Relaxed structures: R-3m B13C2(01-15) on P-6m2 NbN(10-10)

1 cell of B13C2(01-15) on 6 of NbN(10-10), with [2-1-10] along [0001]; the film is strained by +1.8% and −2.7% in the plane and +0.5% along its normal. The learned potential PET-MAD placed the film on the substrate, for up to three pairs of terminations. DFT then relaxed up to 6 Å on each side of the interface, with the rest of the substrate held and the rest of the film rigid, and the same atoms of each slab alone.

The interface (65 B, 10 C, 30 N and 30 Nb atoms), relaxed in r2SCAN+rVV10:
135
Lattice="-5.7455 0 0 -2.8728 -8.8442 0 0 0 35.84" pbc="T T F"
Nb -5.746 -5.898 6.733
Nb -2.873 -5.898 6.733
Nb -5.746 -2.95 6.733
Nb -2.873 -2.95 6.733
Nb -2.873 -0.002 6.733
Nb 0 -0.002 6.733
N -7.184 -7.373 7.575
N -4.311 -7.373 7.575
N -4.311 -4.425 7.575
N -1.439 -4.425 7.575
N -4.311 -1.477 7.575
N -1.439 -1.477 7.575
Nb -5.747 -7.371 9.259
Nb -2.874 -7.371 9.259
Nb -5.747 -4.423 9.259
Nb -2.874 -4.423 9.259
Nb -5.747 -1.475 9.259
Nb -2.874 -1.475 9.259
N -7.185 -5.897 10.12
N -4.312 -5.897 10.12
N -4.312 -2.949 10.12
N -1.439 -2.949 10.12
N -4.312 -0.001 10.12
N -1.439 -0.001 10.12
Nb -5.745 -5.896 11.824
Nb -2.873 -5.896 11.824
Nb -5.745 -2.948 11.824
Nb -2.873 -2.948 11.824
Nb -2.873 0 11.824
Nb 0 0 11.824
N -7.182 -7.37 12.675
N -4.309 -7.37 12.675
N -4.309 -4.422 12.675
N -1.436 -4.422 12.675
N -4.309 -1.474 12.675
N -1.436 -1.474 12.675
Nb -5.742 -7.354 14.386
Nb -2.868 -7.351 14.371
Nb -5.741 -4.437 14.387
Nb -2.869 -4.438 14.382
Nb -5.75 -1.481 14.351
Nb -2.879 -1.473 14.357
N -7.181 -8.832 15.215
N -4.33 -8.824 15.193
N -7.165 -5.909 15.238
N -4.327 -2.961 15.242
N -1.435 -2.963 15.18
N -4.282 -5.901 15.299
Nb -0.033 -0.001 16.845
Nb -5.761 -2.957 16.899
Nb -2.897 -2.987 16.873
Nb -2.918 -0.001 16.891
Nb -2.821 -5.923 16.999
Nb -5.669 -5.924 17.055
N -1.594 -1.49 17.382
N -7.117 -4.421 17.468
N -7.147 -7.354 17.646
N -4.49 -1.422 17.688
N -4.161 -7.51 17.876
N -4.15 -4.396 17.906
B -1.53 -1.216 18.839
B -1.353 -4.061 18.911
B -5.397 -1.226 18.913
B -6.819 -6.967 19.047
B -3.781 -8.409 19.15
B -3.407 -4.051 19.217
B -6.499 -2.568 19.545
B -6.095 -5.521 19.648
B -2.069 -5.363 19.718
C -6.556 -8.173 20.067
B -2.32 -0.187 20.061
B -5.093 -0.127 20.223
C -3.668 -2.824 20.277
B -2.312 -1.95 20.315
B -5.035 -1.973 20.408
B -3.752 -8.337 20.957
B -3.085 -5.458 21.008
B -4.895 -5.434 20.974
B -0.873 -2.369 21.289
B -6.6 -7.558 21.384
B -3.887 -3.943 21.422
B -3.899 -6.815 21.68
B -5.706 -0.886 21.728
B -1.826 -0.896 21.676
C -6.753 -3.627 22.245
B -2.429 -4.408 22.323
B -5.343 -4.411 22.352
C -6.77 -6.923 22.645
B -5.341 -6.151 22.554
B -2.429 -6.155 22.556
B -2.922 -0.816 23.124
B -3.891 -3.75 23.19
B -4.747 -0.819 23.158
B -3.861 -6.606 23.458
B -0.986 -3.001 23.535
B -6.734 -8.189 23.61
B -4.783 -5.135 23.909
B -2.938 -5.131 23.908
B -3.861 -2.194 23.857
C -3.863 -7.883 24.417
B -8.2 -8.661 24.519
B -5.269 -8.664 24.521
B -5.325 -1.556 24.714
B -2.398 -1.56 24.713
C -0.988 -2.331 24.803
B -5.833 -5.075 25.322
B -1.887 -5.074 25.323
B -6.733 -8.017 25.375
B -3.869 -7.267 25.707
B -3.861 -2.018 25.65
B -6.735 -3.581 25.762
B -6.734 -6.454 26.031
B -4.761 -0.547 26.073
B -2.959 -0.547 26.072
C -3.863 -3.272 26.637
B -5.245 -4.055 26.656
B -2.48 -4.055 26.653
B -5.245 -5.802 26.864
B -2.483 -5.801 26.859
C -3.863 -6.571 26.97
B -5.885 -0.505 27.423
B -1.839 -0.504 27.421
B -6.735 -3.412 27.532
B -6.737 -6.287 27.838
B -3.865 -7.874 27.921
B -3.862 -2.77 28.01
B -5.928 -4.797 28.061
B -1.794 -4.801 28.057
B -0.99 -1.868 28.208
B -8.04 -8.316 28.551
B -5.427 -8.32 28.562
C -6.734 -7.655 28.63
B -5.231 -1.353 28.796
B -2.493 -1.346 28.801
C -3.862 -1.833 29.108

The strained slab of R-3m B13C2(01-15) alone (65 B and 10 C atoms), relaxed in r2SCAN+rVV10:
75
Lattice="-5.7455 0 0 -2.8728 -8.8442 0 0 0 24" pbc="T T F"
B -5.851 -1.171 6.897
B -1.709 -1.158 6.918
B -6.861 -4.133 7.19
B -3.772 -8.693 7.314
B -0.926 -2.559 7.432
B -5.988 -5.384 7.643
B -2.899 -4.051 7.742
B -6.624 -6.836 7.846
B -1.885 -5.432 7.751
C -6.654 -8.271 8.195
C -3.73 -2.88 8.244
B -5.116 -2.035 8.229
B -5.174 -0.215 8.16
B -2.374 -0.182 8.16
B -2.407 -1.946 8.314
B -3.786 -8.391 9.035
B -4.793 -5.532 9.017
B -3.034 -5.527 9.013
B -0.911 -2.415 9.241
B -3.85 -3.997 9.418
B -6.704 -7.885 9.629
B -3.875 -6.872 9.72
B -5.732 -0.982 9.691
B -1.831 -0.954 9.707
C -6.727 -3.668 10.233
B -5.328 -4.468 10.331
B -2.387 -4.461 10.376
B -5.316 -6.197 10.574
B -2.398 -6.189 10.577
C -6.739 -6.931 10.681
B -4.741 -0.874 11.136
B -2.905 -0.866 11.136
B -3.839 -3.79 11.199
B -3.842 -6.647 11.462
B -6.713 -3.041 11.539
B -6.715 -8.229 11.614
B -4.764 -5.175 11.913
B -2.92 -5.171 11.913
B -3.843 -2.235 11.861
C -3.844 -7.924 12.421
B -8.181 -8.701 12.524
B -5.25 -8.705 12.525
B -5.307 -1.597 12.719
B -2.38 -1.6 12.718
C -0.97 -2.371 12.808
B -5.814 -5.116 13.326
B -1.868 -5.115 13.327
B -6.715 -8.058 13.38
B -3.85 -7.307 13.711
B -3.842 -2.059 13.654
B -6.717 -3.622 13.766
B -6.716 -6.495 14.036
B -4.743 -0.588 14.078
B -2.94 -0.587 14.076
C -3.845 -3.312 14.641
B -5.227 -4.096 14.66
B -2.461 -4.095 14.657
B -5.226 -5.843 14.868
B -2.464 -5.842 14.864
C -3.844 -6.612 14.975
B -5.866 -0.546 15.427
B -1.821 -0.545 15.425
B -6.716 -3.453 15.537
B -6.718 -6.328 15.843
B -3.847 -7.914 15.925
B -3.843 -2.81 16.015
B -5.909 -4.838 16.065
B -1.776 -4.841 16.061
B -0.971 -1.909 16.213
B -8.021 -8.357 16.555
B -5.408 -8.361 16.566
C -6.715 -7.695 16.635
B -5.212 -1.393 16.8
B -2.475 -1.387 16.805
C -3.844 -1.873 17.112

The interface (65 B, 10 C, 30 N and 30 Nb atoms), relaxed in r2SCAN+rVV10:
135
Lattice="-5.7455 0 0 -2.8728 -8.8442 0 0 0 35.84" pbc="T T F"
Nb -5.746 -5.898 6.824
Nb -2.873 -5.898 6.824
Nb -5.746 -2.95 6.824
Nb -2.873 -2.95 6.824
Nb -2.873 -0.002 6.824
Nb 0 -0.002 6.824
N -7.184 -7.373 7.666
N -4.311 -7.373 7.666
N -4.311 -4.425 7.666
N -1.439 -4.425 7.666
N -4.311 -1.477 7.666
N -1.439 -1.477 7.666
Nb -5.747 -7.371 9.35
Nb -2.874 -7.371 9.35
Nb -5.747 -4.423 9.35
Nb -2.874 -4.423 9.35
Nb -5.747 -1.475 9.35
Nb -2.874 -1.475 9.35
N -7.185 -5.897 10.211
N -4.312 -5.897 10.211
N -4.312 -2.949 10.211
N -1.439 -2.949 10.211
N -4.312 -0.001 10.211
N -1.439 -0.001 10.211
Nb -5.745 -5.896 11.915
Nb -2.873 -5.896 11.915
Nb -5.745 -2.948 11.915
Nb -2.873 -2.948 11.915
Nb -2.873 0 11.915
Nb 0 0 11.915
N -7.182 -7.37 12.766
N -4.309 -7.37 12.766
N -4.309 -4.422 12.766
N -1.436 -4.422 12.766
N -4.309 -1.474 12.766
N -1.436 -1.474 12.766
Nb -5.745 -7.404 14.447
Nb -5.745 -4.397 14.433
Nb -2.873 -4.398 14.448
Nb -2.873 -7.394 14.455
Nb -5.745 -1.464 14.502
Nb -2.873 -1.46 14.503
N -7.191 -5.913 15.217
N -4.3 -5.913 15.217
N -4.314 -2.917 15.351
N -1.431 -2.916 15.352
N -4.311 -0.018 15.399
N -1.435 -0.019 15.399
Nb -5.746 -5.934 16.822
Nb -2.874 -5.902 16.888
Nb -2.872 -8.831 17.134
Nb -5.746 -2.951 17.058
Nb -2.872 -2.984 17.1
Nb -2.873 -0.023 17.144
N -7.082 -4.508 17.464
N -4.409 -4.508 17.464
N -7.138 -7.301 17.7
N -4.353 -7.303 17.699
N -4.337 -1.46 18.033
N -1.407 -1.459 18.033
B -4.192 -4.738 18.953
B -1.547 -4.733 18.955
B -7.287 -6.676 19.14
B -4.2 -6.675 19.138
C -2.871 -3.917 19.093
C -2.871 -7.337 19.539
B -4.813 -1.329 19.544
B -0.93 -1.329 19.544
B -5.743 -4.2 19.794
B -2.872 -8.743 20.032
B -5.743 -7.013 20.06
B -2.874 -3.203 20.265
B -5.743 -2.649 20.328
B -6.671 -5.562 20.362
B -4.816 -5.561 20.361
C -5.743 -8.35 20.86
B -4.268 -0.294 20.951
B -1.475 -0.296 20.953
B -4.277 -1.982 21.217
B -1.463 -1.984 21.216
C -2.871 -2.666 21.54
B -2.87 -8.431 21.806
B -3.784 -5.5 21.79
B -1.959 -5.5 21.791
B -5.743 -2.438 22.098
B -5.745 -7.684 22.162
B -2.873 -4.04 22.3
B -2.871 -6.875 22.477
B -4.82 -0.953 22.538
B -0.917 -0.959 22.537
C -5.746 -3.706 23.052
B -7.152 -4.509 23.175
B -4.34 -4.511 23.172
C -5.74 -7.03 23.448
B -7.153 -6.232 23.367
B -4.333 -6.236 23.36
B -2.869 -3.869 24.014
B -3.794 -0.933 23.965
B -1.943 -0.931 23.957
B -2.868 -6.714 24.269
B -5.739 -3.109 24.346
B -5.741 -8.297 24.421
B -2.866 -2.312 24.659
B -3.823 -5.226 24.766
B -1.961 -5.218 24.763
C -2.849 -8.023 25.167
B -7.201 -8.761 25.298
B -4.255 -8.756 25.301
B -4.33 -1.655 25.478
B -1.382 -1.644 25.521
C -5.734 -2.447 25.632
B -5.706 -8.07 26.161
B -2.886 -7.042 26.214
B -6.734 -5.103 26.23
B -4.884 -5.127 26.208
B -2.853 -2.12 26.412
B -5.815 -3.652 26.681
B -3.671 -0.594 26.821
B -5.797 -6.55 26.869
B -1.893 -0.598 26.867
B -4.302 -4.129 27.582
C -2.992 -3.209 27.606
C -2.927 -6.665 27.652
B -7.3 -5.87 27.744
B -4.32 -5.901 27.741
B -1.6 -4.041 27.657
B -3.006 -8.057 28.128
B -3.74 -1.952 28.087
B -4.778 -0.644 28.142
B -0.771 -0.645 28.235
B -5.804 -3.5 28.486
B -5.813 -6.239 28.563
B -5.617 -1.914 28.645
B -6.622 -4.896 28.995
B -4.994 -4.902 28.97

The strained slab of R-3m B13C2(01-15) alone (65 B and 10 C atoms), relaxed in r2SCAN+rVV10:
75
Lattice="-5.7455 0 0 -2.8728 -8.8442 0 0 0 24" pbc="T T F"
C -2.875 -4.461 6.734
B -7.21 -4.752 7.04
B -4.285 -4.754 7.038
C -2.874 -7.252 7.308
B -7.289 -6.605 7.293
B -4.206 -6.607 7.288
B -5.747 -4.226 7.706
B -4.936 -1.252 7.925
B -0.813 -1.253 7.927
B -5.745 -7.019 7.988
B -2.879 -3.712 7.999
B -2.876 -8.59 8.149
B -5.747 -2.641 8.398
B -6.607 -5.577 8.592
B -4.883 -5.576 8.59
C -5.748 -8.3 8.971
B -4.247 -0.259 9.105
B -1.504 -0.261 9.107
C -2.876 -2.898 9.236
B -4.245 -2.043 9.281
B -1.504 -2.048 9.28
B -3.784 -5.545 9.941
B -1.961 -5.544 9.945
B -2.876 -8.491 9.966
B -5.747 -7.619 10.247
B -5.747 -2.506 10.209
B -2.874 -4.073 10.357
B -2.873 -6.91 10.615
B -4.819 -1.024 10.643
B -0.928 -1.031 10.641
C -5.747 -3.752 11.173
B -7.164 -4.53 11.291
B -4.333 -4.533 11.286
B -7.156 -6.257 11.5
B -4.334 -6.262 11.491
C -5.743 -7.05 11.561
B -2.871 -3.889 12.127
B -3.797 -0.953 12.079
B -1.946 -0.952 12.071
B -2.871 -6.734 12.383
B -5.744 -8.317 12.535
B -5.741 -3.129 12.46
B -2.868 -2.332 12.773
B -3.825 -5.246 12.879
B -1.964 -5.238 12.877
C -2.851 -8.043 13.281
B -7.203 -8.782 13.412
B -4.258 -8.776 13.415
B -4.333 -1.676 13.592
B -1.385 -1.664 13.635
C -5.737 -2.467 13.746
B -5.709 -8.09 14.275
B -2.888 -7.062 14.328
B -6.737 -5.123 14.343
B -4.886 -5.147 14.322
B -2.855 -2.14 14.526
B -5.817 -3.672 14.795
B -3.674 -0.614 14.935
B -5.799 -6.57 14.982
B -1.895 -0.618 14.981
B -4.304 -4.149 15.695
C -2.995 -3.229 15.719
C -2.929 -6.685 15.766
B -1.603 -4.061 15.771
B -7.303 -5.89 15.858
B -4.323 -5.921 15.855
B -3.009 -8.078 16.242
B -3.743 -1.972 16.2
B -4.78 -0.664 16.255
B -0.773 -0.665 16.349
B -5.806 -3.52 16.6
B -5.816 -6.259 16.676
B -5.619 -1.934 16.759
B -6.624 -4.916 17.109
B -4.997 -4.922 17.084

The interface (65 B, 10 C, 30 N and 30 Nb atoms), relaxed in r2SCAN+rVV10:
135
Lattice="-5.7455 0 0 -2.8728 -8.8442 0 0 0 36" pbc="T T F"
Nb -5.746 -5.898 6.509
Nb -2.873 -5.898 6.509
Nb -5.746 -2.95 6.509
Nb -2.873 -2.95 6.509
Nb -2.873 -0.002 6.509
Nb 0 -0.002 6.509
N -7.184 -7.373 7.351
N -4.311 -7.373 7.351
N -4.311 -4.425 7.351
N -1.439 -4.425 7.351
N -4.311 -1.477 7.351
N -1.439 -1.477 7.351
Nb -5.747 -7.371 9.035
Nb -2.874 -7.371 9.035
Nb -5.747 -4.423 9.035
Nb -2.874 -4.423 9.035
Nb -5.747 -1.475 9.035
Nb -2.874 -1.475 9.035
N -7.185 -5.897 9.896
N -4.312 -5.897 9.896
N -4.312 -2.949 9.896
N -1.439 -2.949 9.896
N -4.312 -0.001 9.896
N -1.439 -0.001 9.896
Nb -5.745 -5.896 11.6
Nb -2.873 -5.896 11.6
Nb -5.745 -2.948 11.6
Nb -2.873 -2.948 11.6
Nb -2.873 0 11.6
Nb 0 0 11.6
N -7.182 -7.37 12.451
N -4.309 -7.37 12.451
N -4.309 -4.422 12.451
N -1.436 -4.422 12.451
N -4.309 -1.474 12.451
N -1.436 -1.474 12.451
Nb -5.745 -4.439 14.134
Nb -2.873 -4.436 14.132
Nb -5.745 -1.451 14.144
Nb -5.745 -7.368 14.178
Nb -2.873 -7.368 14.171
Nb -2.873 -1.453 14.153
N -4.302 -2.962 14.944
N -1.443 -2.963 14.944
N -7.18 -8.809 15.043
N -4.311 -8.808 15.043
N -7.179 -5.918 15.024
N -4.311 -5.918 15.024
Nb -5.746 -3.037 16.618
Nb -2.873 -3.01 16.626
Nb -2.873 -5.859 16.75
Nb -5.745 -8.839 16.81
Nb -5.745 -5.868 16.766
Nb -5.745 -0.008 16.759
N -4.356 -1.556 17.162
N -1.389 -1.556 17.161
N -4.309 -4.425 17.319
N -1.437 -4.426 17.319
N -7.205 -7.259 17.682
N -4.284 -7.259 17.682
B -4.281 -1.352 18.601
B -1.464 -1.353 18.599
C -2.873 -0.922 18.959
B -7.687 -6.884 19.121
B -3.802 -6.883 19.119
B -5.746 -0.755 19.414
B -2.871 -5.439 19.617
B -5.749 -3.459 19.839
B -2.871 -8.077 20.027
B -4.88 -2.04 20.11
B -0.869 -2.042 20.106
C -5.746 -4.859 20.419
B -2.863 -0.789 20.417
B -7.138 -5.689 20.484
B -4.352 -5.686 20.482
B -7.127 -7.415 20.801
B -4.361 -7.412 20.8
C -5.743 -8.152 20.961
B -2.872 -4.968 21.325
B -3.794 -2.012 21.461
B -1.953 -2.012 21.463
B -2.872 -7.797 21.732
B -5.746 -4.309 21.796
B -2.874 -0.451 22.035
B -7.68 -6.327 22.138
B -3.81 -6.326 22.135
B -2.873 -3.403 22.087
C -5.746 -0.216 22.722
B -4.354 -1.02 22.85
B -1.392 -1.019 22.85
C -5.746 -3.56 23.033
B -4.336 -2.758 23.001
B -1.41 -2.757 23.001
B -6.671 -6.269 23.631
B -4.821 -6.267 23.623
B -2.873 -0.361 23.68
B -2.873 -3.206 23.935
B -2.871 -8.444 24.012
B -5.746 -4.788 24.087
B -5.746 -7.638 24.334
B -3.795 -1.734 24.386
B -1.95 -1.73 24.386
C -2.873 -4.528 24.82
B -7.213 -5.256 24.966
B -4.278 -5.258 24.964
B -7.21 -6.989 25.191
B -4.282 -6.991 25.188
C -2.873 -7.779 25.291
B -5.745 -4.598 25.828
B -4.842 -1.643 25.828
B -0.903 -1.643 25.827
B -2.881 -3.545 25.865
B -5.745 -7.437 26.108
B -5.747 -0.153 26.304
B -6.65 -5.944 26.539
B -4.837 -5.944 26.537
B -5.746 -3.069 26.511
C -5.747 -8.675 27.126
B -4.256 -0.612 27.189
B -1.491 -0.612 27.185
C -2.873 -3.121 27.286
B -4.266 -2.375 27.378
B -1.482 -2.373 27.371
B -3.715 -5.921 27.846
B -2.027 -5.917 27.85
B -2.876 -4.505 27.766
B -2.872 -8.778 28.099
B -5.747 -2.721 28.199
B -5.742 -7.964 28.384
B -2.869 -7.165 28.636
B -4.94 -1.368 28.6
B -0.808 -1.368 28.597
B -7.078 -6.735 29.146
B -4.402 -6.746 29.153
C -5.742 -7.097 29.556

The strained slab of R-3m B13C2(01-15) alone (65 B and 10 C atoms), relaxed in r2SCAN+rVV10:
75
Lattice="-5.7455 0 0 -2.8728 -8.8442 0 0 0 25.6" pbc="T T F"
C -2.873 -1.032 7.164
B -4.249 -1.323 7.511
B -1.496 -1.321 7.511
B -5.745 -0.785 8.132
B -7.821 -6.585 8.186
B -3.671 -6.585 8.185
B -2.874 -0.18 8.378
B -2.873 -5.259 8.591
B -2.873 -8.003 8.685
B -5.745 -3.438 8.716
B -4.868 -2.025 8.943
B -0.876 -2.025 8.943
C -5.746 -4.808 9.299
B -7.145 -5.597 9.424
B -4.347 -5.596 9.423
C -5.746 -8.212 9.6
B -7.115 -7.376 9.579
B -4.377 -7.377 9.578
B -2.874 -4.931 10.29
B -3.768 -2.04 10.281
B -1.978 -2.039 10.281
B -2.873 -7.827 10.501
B -5.746 -4.221 10.646
B -2.873 -0.547 10.699
B -7.696 -6.347 10.973
B -3.797 -6.347 10.97
B -2.873 -3.397 10.971
C -5.746 -0.223 11.506
B -4.337 -1.017 11.612
B -1.409 -1.016 11.611
B -4.334 -2.753 11.819
B -1.413 -2.752 11.82
C -5.746 -3.541 11.896
B -6.672 -6.281 12.424
B -4.821 -6.279 12.416
B -2.874 -0.373 12.473
B -2.873 -3.218 12.728
B -2.871 -8.457 12.805
B -5.746 -4.8 12.88
B -5.747 -7.65 13.127
B -3.795 -1.746 13.179
B -1.951 -1.743 13.179
C -2.874 -4.54 13.613
B -7.213 -5.268 13.759
B -4.279 -5.27 13.757
B -7.211 -7.001 13.984
B -4.283 -7.003 13.981
C -2.874 -7.791 14.083
B -5.746 -4.611 14.621
B -4.842 -1.656 14.621
B -0.904 -1.656 14.62
B -2.881 -3.558 14.658
B -5.746 -7.449 14.901
B -5.747 -0.166 15.097
B -6.651 -5.957 15.332
B -4.837 -5.957 15.329
B -5.747 -3.082 15.304
C -5.747 -8.687 15.919
B -4.257 -0.625 15.982
B -1.491 -0.624 15.978
C -2.874 -3.133 16.078
B -4.266 -2.387 16.171
B -1.483 -2.386 16.164
B -3.715 -5.934 16.639
B -2.027 -5.929 16.642
B -2.876 -4.517 16.559
B -2.873 -8.791 16.892
B -5.748 -2.733 16.992
B -5.743 -7.976 17.176
B -2.869 -7.178 17.428
B -4.94 -1.381 17.393
B -0.808 -1.38 17.39
B -4.402 -6.758 17.946
B -7.079 -6.747 17.939
C -5.742 -7.109 18.349
